Relaxed surfaces of CaAu3Cu4O12 (Im-3)

Miller indices refer to the conventional cell with roughly a = 7.4 Å. A slab's termination, or an adsorbate's site, needn't be the most stable one. Unless it was free, the lattice is the bulk crystal's, which may come from another functional.

A (110) slab (12 Au, 4 Ca, 16 Cu and 48 O atoms, net moment 0.2 μB), relaxed in r2SCAN with the first 40 atoms held:
80
Lattice="7.4488 0 0 0 10.5341 0 0 0 24.9121" pbc="T T F"
O 2.231 4.078 6.297
O 5.206 4.081 6.296
O 1.494 9.345 6.297
O 5.967 9.348 6.296
O 7.441 2.813 6.634
O 3.732 8.08 6.634
Au 3.72 5.106 7.095
Au 0.004 10.373 7.095
Cu 1.822 2.586 7.24
Cu 1.902 7.853 7.24
Cu 5.639 2.599 7.254
Ca 0.01 5.087 7.316
Cu 5.534 7.866 7.254
Ca 3.714 10.354 7.316
O 3.727 2.363 7.788
O 7.446 7.63 7.788
O 1.525 0.871 7.923
O 5.93 0.871 7.93
O 2.199 6.139 7.923
O 5.244 6.138 7.93
O 6.12 3.717 8.839
O 5.053 8.984 8.839
O 1.331 3.724 8.856
O 2.393 8.992 8.856
O 3.727 0.646 9.716
O 7.446 5.913 9.716
Cu 1.862 0 9.831
Cu 5.587 0 9.831
Au 0 2.634 9.831
Au 3.724 2.634 9.831
Cu 1.862 5.267 9.831
Cu 5.587 5.267 9.831
Au 0 7.901 9.831
Au 3.724 7.901 9.831
O 3.727 4.621 9.947
O 7.446 9.888 9.947
O 1.324 1.584 10.885
O 6.125 1.58 10.881
O 5.048 6.847 10.881
O 2.401 6.851 10.885
O 1.509 4.335 11.561
O 5.944 4.336 11.555
O 2.215 9.602 11.561
O 5.229 9.603 11.555
O 3.724 2.812 11.829
O 0.001 8.079 11.829
Au 3.721 0.018 12.442
Au 0.003 5.285 12.442
Ca 7.448 0.01 12.458
Cu 1.855 2.656 12.469
Cu 5.583 2.659 12.463
Ca 3.725 5.277 12.458
Cu 1.869 7.923 12.469
Cu 5.59 7.926 12.463
O 7.435 2.466 13.107
O 3.738 7.733 13.107
O 2.235 0.974 13.339
O 5.21 0.977 13.333
O 1.489 6.241 13.339
O 5.964 6.244 13.333
O 5.083 3.723 14.128
O 6.09 8.99 14.128
O 2.342 3.705 14.162
O 1.383 8.972 14.162
Cu 5.513 0.049 15.052
Cu 1.941 0.051 15.07
O 0.021 0.56 15.084
Au 3.726 2.665 15.135
Cu 1.783 5.318 15.07
Cu 5.661 5.316 15.052
O 3.704 5.827 15.084
Au 7.447 7.932 15.135
Au 0.02 2.537 15.187
Au 3.704 7.804 15.187
O 0.006 4.518 15.419
O 3.718 9.786 15.419
O 2.263 1.65 15.994
O 5.21 1.665 15.965
O 1.461 6.917 15.994
O 5.963 6.932 15.965

A (110) slab (12 Au, 4 Ca, 16 Cu and 48 O atoms, net moment 0.3 μB), relaxed in r2SCAN with the first 40 atoms held:
80
Lattice="7.4488 0 0 0 10.5341 0 0 0 24.9121" pbc="T T F"
O 2.26 1.644 6.417
O 5.207 1.653 6.439
O 1.464 6.911 6.417
O 5.966 6.92 6.439
O 0.009 4.508 6.984
O 3.715 9.776 6.984
Au 0.019 2.529 7.223
Au 3.705 7.796 7.223
Cu 1.937 0.038 7.339
O 0.018 0.552 7.338
Au 3.728 2.652 7.279
Cu 1.787 5.305 7.339
O 3.706 5.819 7.338
Au 7.445 7.919 7.279
Cu 5.511 0.035 7.353
Cu 5.662 5.302 7.353
O 2.357 3.696 8.266
O 5.085 3.704 8.29
O 1.368 8.963 8.266
O 6.088 8.971 8.29
O 2.228 0.951 9.062
O 5.226 0.952 9.066
O 1.497 6.218 9.062
O 5.948 6.219 9.066
O 0.003 2.518 9.301
O 3.721 7.785 9.301
Ca 0 0 9.947
Au 3.724 0 9.947
Cu 1.862 2.634 9.947
Cu 5.587 2.634 9.947
Au 0 5.267 9.947
Ca 3.724 5.267 9.947
Cu 1.862 7.901 9.947
Cu 5.587 7.901 9.947
O 3.721 2.749 10.593
O 0.003 8.016 10.593
O 1.487 4.329 10.881
O 5.962 4.333 10.885
O 2.237 9.596 10.881
O 5.211 9.6 10.885
O 6.133 1.55 11.526
O 1.315 1.553 11.521
O 2.41 6.82 11.521
O 5.041 6.817 11.526
Au 0.003 2.639 12.528
O 3.72 4.611 12.498
Au 3.721 7.906 12.528
O 0.005 9.878 12.498
Cu 1.857 0.011 12.574
Cu 5.597 0.012 12.581
Au 3.719 2.608 12.61
Cu 1.868 5.278 12.574
Cu 5.576 5.279 12.581
Au 0.006 7.875 12.61
O 3.722 0.624 12.694
O 0.003 5.891 12.694
O 1.332 3.721 13.525
O 6.123 3.712 13.541
O 2.392 8.988 13.525
O 5.05 8.979 13.541
O 1.523 0.868 14.48
O 5.93 0.867 14.47
O 2.201 6.135 14.48
O 5.243 6.134 14.47
O 3.724 2.339 14.641
O 0 7.606 14.641
Cu 5.644 2.594 15.145
Ca 0.012 5.073 15.085
Cu 5.529 7.861 15.145
Ca 3.712 10.34 15.085
Cu 1.817 2.58 15.163
Cu 1.907 7.847 15.163
Au 3.721 5.099 15.306
Au 0.003 10.366 15.306
O 7.443 2.806 15.763
O 3.731 8.073 15.763
O 2.227 4.075 16.102
O 5.211 4.077 16.101
O 1.497 9.342 16.102
O 5.962 9.344 16.101

A (110) slab with H2O added as an adsorbate (12 Au, 4 Ca, 16 Cu, 2 H and 49 O atoms, net moment 2 μB), relaxed in r2SCAN with the first 40 atoms held:
83
Lattice="7.4488 0 0 0 10.5341 0 0 0 24.9121" pbc="T T F"
O 2.231 4.078 6.297
O 5.206 4.081 6.296
O 1.494 9.345 6.297
O 5.967 9.348 6.296
O 7.441 2.813 6.634
O 3.732 8.08 6.634
Au 3.72 5.106 7.095
Au 0.004 10.373 7.095
Cu 1.822 2.586 7.24
Cu 1.902 7.853 7.24
Cu 5.639 2.599 7.254
Ca 0.01 5.087 7.316
Cu 5.534 7.866 7.254
Ca 3.714 10.354 7.316
O 3.727 2.363 7.788
O 7.446 7.63 7.788
O 1.525 0.871 7.923
O 5.93 0.871 7.93
O 2.199 6.139 7.923
O 5.244 6.138 7.93
O 6.12 3.717 8.839
O 5.053 8.984 8.839
O 1.331 3.724 8.856
O 2.393 8.992 8.856
O 3.727 0.646 9.716
O 7.446 5.913 9.716
Cu 1.862 0 9.831
Cu 5.587 0 9.831
Au 0 2.634 9.831
Au 3.724 2.634 9.831
Cu 1.862 5.267 9.831
Cu 5.587 5.267 9.831
Au 0 7.901 9.831
Au 3.724 7.901 9.831
O 3.727 4.621 9.947
O 7.446 9.888 9.947
O 1.324 1.584 10.885
O 6.125 1.58 10.881
O 5.048 6.847 10.881
O 2.401 6.851 10.885
O 1.508 4.335 11.555
O 5.931 4.325 11.574
O 2.22 9.611 11.557
O 5.231 9.615 11.562
O 3.733 2.813 11.83
O 7.441 8.078 11.825
Ca 3.716 5.289 12.428
Au 7.445 5.279 12.439
Au 3.722 0.026 12.451
Ca 7.434 0.029 12.464
Cu 5.589 2.645 12.488
Cu 1.872 2.661 12.463
Cu 1.863 7.932 12.455
Cu 5.58 7.925 12.459
O 0.035 2.485 13.136
O 3.732 7.731 13.102
O 2.239 0.988 13.347
O 1.49 6.248 13.317
O 5.945 6.232 13.327
O 5.187 0.993 13.378
O 2.426 3.746 14.095
O 1.337 8.991 14.101
O 6.062 8.978 14.12
O 5.138 3.627 14.282
Cu 1.881 0.035 15.048
Cu 1.806 5.333 15.029
O 7.378 0.575 15.084
Au 7.433 2.587 15.135
Cu 5.658 5.325 15.062
O 3.724 5.807 15.091
Au 7.442 7.939 15.113
Cu 5.47 10.521 15.095
Au 3.657 2.65 15.187
Au 3.674 7.779 15.186
O 0.026 4.598 15.256
O 3.66 9.742 15.412
O 2.191 1.636 16.005
O 5.976 6.938 15.963
O 1.49 6.951 15.958
O 4.878 1.424 16.236
H 5.642 1.902 16.682
O 7.058 2.606 17.09
H 0.236 1.982 17.478

A (110) slab with H2O added as an adsorbate (12 Au, 4 Ca, 16 Cu, 2 H and 49 O atoms, net moment 0.3 μB), relaxed in r2SCAN with the first 40 atoms held:
83
Lattice="7.4488 0 0 0 10.5341 0 0 0 24.9121" pbc="T T F"
O 2.26 1.644 6.417
O 5.207 1.653 6.439
O 1.464 6.911 6.417
O 5.966 6.92 6.439
O 0.009 4.508 6.984
O 3.715 9.776 6.984
Au 0.019 2.529 7.223
Au 3.705 7.796 7.223
Cu 1.937 0.038 7.339
O 0.018 0.552 7.338
Au 3.728 2.652 7.279
Cu 1.787 5.305 7.339
O 3.706 5.819 7.338
Au 7.445 7.919 7.279
Cu 5.511 0.035 7.353
Cu 5.662 5.302 7.353
O 2.357 3.696 8.266
O 5.085 3.704 8.29
O 1.368 8.963 8.266
O 6.088 8.971 8.29
O 2.228 0.951 9.062
O 5.226 0.952 9.066
O 1.497 6.218 9.062
O 5.948 6.219 9.066
O 0.003 2.518 9.301
O 3.721 7.785 9.301
Ca 0 0 9.947
Au 3.724 0 9.947
Cu 1.862 2.634 9.947
Cu 5.587 2.634 9.947
Au 0 5.267 9.947
Ca 3.724 5.267 9.947
Cu 1.862 7.901 9.947
Cu 5.587 7.901 9.947
O 3.721 2.749 10.593
O 0.003 8.016 10.593
O 1.487 4.329 10.881
O 5.962 4.333 10.885
O 2.237 9.596 10.881
O 5.211 9.6 10.885
O 1.315 1.555 11.525
O 6.132 1.552 11.531
O 2.41 6.818 11.519
O 5.04 6.815 11.526
Au 0.004 2.639 12.536
O 3.721 4.605 12.499
Au 3.72 7.905 12.527
O 0.003 9.879 12.496
Cu 1.855 0.008 12.577
Cu 5.597 0.011 12.582
Au 3.718 2.604 12.611
Cu 1.864 5.273 12.576
Cu 5.582 5.275 12.587
Au 0.002 7.876 12.598
O 3.72 0.62 12.695
O 0.002 5.892 12.689
O 1.333 3.716 13.533
O 2.39 8.984 13.531
O 5.048 8.98 13.541
O 6.125 3.708 13.551
O 2.214 6.124 14.447
O 1.526 0.852 14.501
O 5.931 0.857 14.482
O 5.241 6.123 14.46
O 3.724 2.333 14.641
O 7.439 7.623 14.601
Cu 5.649 2.592 15.147
Cu 1.909 7.824 15.148
Cu 5.524 7.846 15.136
Ca 3.715 10.33 15.079
Cu 1.814 2.574 15.167
Ca 0.025 5.113 15.179
Au 3.722 5.088 15.297
Au 0 10.351 15.316
O 7.443 2.802 15.776
O 3.73 8.065 15.761
O 2.234 4.067 16.11
O 5.2 4.067 16.111
O 1.458 9.288 16.143
O 5.976 9.31 16.125
O 0.354 6.613 17.135
H 0.312 7.584 17.132
H 0.831 6.364 17.932

A (110) slab with H2O added as an adsorbate (12 Au, 4 Ca, 16 Cu, 2 H and 49 O atoms, net moment 0.9 μB), relaxed in r2SCAN with the first 40 atoms held:
83
Lattice="7.4488 0 0 0 10.5341 0 0 0 24.9121" pbc="T T F"
O 2.231 4.078 6.297
O 5.206 4.081 6.296
O 1.494 9.345 6.297
O 5.967 9.348 6.296
O 7.441 2.813 6.634
O 3.732 8.08 6.634
Au 3.72 5.106 7.095
Au 0.004 10.373 7.095
Cu 1.822 2.586 7.24
Cu 1.902 7.853 7.24
Cu 5.639 2.599 7.254
Ca 0.01 5.087 7.316
Cu 5.534 7.866 7.254
Ca 3.714 10.354 7.316
O 3.727 2.363 7.788
O 7.446 7.63 7.788
O 1.525 0.871 7.923
O 5.93 0.871 7.93
O 2.199 6.139 7.923
O 5.244 6.138 7.93
O 6.12 3.717 8.839
O 5.053 8.984 8.839
O 1.331 3.724 8.856
O 2.393 8.992 8.856
O 3.727 0.646 9.716
O 7.446 5.913 9.716
Cu 1.862 0 9.831
Cu 5.587 0 9.831
Au 0 2.634 9.831
Au 3.724 2.634 9.831
Cu 1.862 5.267 9.831
Cu 5.587 5.267 9.831
Au 0 7.901 9.831
Au 3.724 7.901 9.831
O 3.727 4.621 9.947
O 7.446 9.888 9.947
O 1.324 1.584 10.885
O 6.125 1.58 10.881
O 5.048 6.847 10.881
O 2.401 6.851 10.885
O 5.935 4.341 11.557
O 1.5 4.354 11.571
O 2.199 9.604 11.61
O 5.229 9.617 11.551
O 3.715 2.811 11.833
O 0.019 8.092 11.837
Ca 7.424 0.066 12.393
Au 3.722 0.023 12.457
Cu 1.844 2.662 12.478
Cu 5.578 2.679 12.464
Ca 3.699 5.287 12.473
Au 7.433 5.297 12.456
Cu 1.873 7.9 12.458
Cu 5.614 7.937 12.47
O 3.745 7.714 13.007
O 7.428 2.474 13.112
O 5.214 1 13.33
O 2.231 0.956 13.379
O 5.941 6.238 13.377
O 1.432 6.291 13.352
O 6.271 9.102 14.046
O 5.088 3.776 14.104
O 2.365 3.771 14.19
O 1.747 8.73 14.592
Cu 5.63 0.101 15.035
Cu 2.048 0.087 15.147
O 0.108 0.522 15.11
Au 3.761 2.731 15.14
Cu 5.539 5.406 15.062
O 3.469 5.955 15.136
Au 0.126 2.494 15.22
Cu 1.707 5.3 15.163
Au 3.688 7.936 15.236
Au 7.404 7.926 15.208
O 0.077 4.455 15.477
O 3.893 9.905 15.47
O 5.293 1.739 15.934
O 5.6 7.215 15.864
O 2.28 1.742 16.025
O 1.083 6.672 16.222
O 5.406 4.761 17.022
H 6.364 4.599 17.1
H 5.251 5.61 17.458

A (110) slab with NH3 added as an adsorbate (12 Au, 4 Ca, 16 Cu, 3 H, 1 N and 48 O atoms, net moment 0.7 μB), relaxed in r2SCAN with the first 40 atoms held:
84
Lattice="7.4488 0 0 0 10.5341 0 0 0 24.9121" pbc="T T F"
O 2.231 4.078 6.297
O 5.206 4.081 6.296
O 1.494 9.345 6.297
O 5.967 9.348 6.296
O 7.441 2.813 6.634
O 3.732 8.08 6.634
Au 3.72 5.106 7.095
Au 0.004 10.373 7.095
Cu 1.822 2.586 7.24
Cu 1.902 7.853 7.24
Cu 5.639 2.599 7.254
Ca 0.01 5.087 7.316
Cu 5.534 7.866 7.254
Ca 3.714 10.354 7.316
O 3.727 2.363 7.788
O 7.446 7.63 7.788
O 1.525 0.871 7.923
O 5.93 0.871 7.93
O 2.199 6.139 7.923
O 5.244 6.138 7.93
O 6.12 3.717 8.839
O 5.053 8.984 8.839
O 1.331 3.724 8.856
O 2.393 8.992 8.856
O 3.727 0.646 9.716
O 7.446 5.913 9.716
Cu 1.862 0 9.831
Cu 5.587 0 9.831
Au 0 2.634 9.831
Au 3.724 2.634 9.831
Cu 1.862 5.267 9.831
Cu 5.587 5.267 9.831
Au 0 7.901 9.831
Au 3.724 7.901 9.831
O 3.727 4.621 9.947
O 7.446 9.888 9.947
O 1.324 1.584 10.885
O 6.125 1.58 10.881
O 5.048 6.847 10.881
O 2.401 6.851 10.885
O 1.51 4.342 11.563
O 5.941 4.336 11.557
O 2.209 9.601 11.573
O 5.232 9.599 11.558
O 3.721 2.814 11.83
O 0 8.079 11.826
Au 3.723 0.018 12.436
Ca 7.447 0.006 12.442
Au 0.001 5.298 12.434
Cu 1.849 2.659 12.457
Cu 5.589 2.659 12.461
Ca 3.716 5.295 12.47
Cu 1.858 7.917 12.472
Cu 5.59 7.922 12.477
O 7.439 2.462 13.102
O 3.728 7.751 13.156
O 2.236 0.981 13.331
O 5.219 0.974 13.322
O 5.961 6.245 13.34
O 1.468 6.269 13.331
O 5.1 3.702 14.136
O 6.123 8.961 14.146
O 2.363 3.713 14.179
O 1.373 8.93 14.188
Cu 1.937 0.037 15.045
Cu 5.542 0.044 15.028
O 0.028 0.525 15.078
Au 3.738 2.651 15.146
Cu 1.794 5.247 15.115
Cu 5.686 5.268 15.052
O 3.666 5.819 15.089
Au 3.712 7.825 15.142
Au 0.057 2.494 15.195
Au 0.002 7.852 15.155
O 3.74 9.837 15.323
O 0.058 4.46 15.448
O 2.262 1.634 16
O 5.217 1.636 15.975
O 6.043 6.806 16.022
O 1.353 6.754 16.071
N 3.67 7.793 17.197
H 2.803 7.308 17.43
H 4.5 7.285 17.493
H 3.674 8.745 17.549
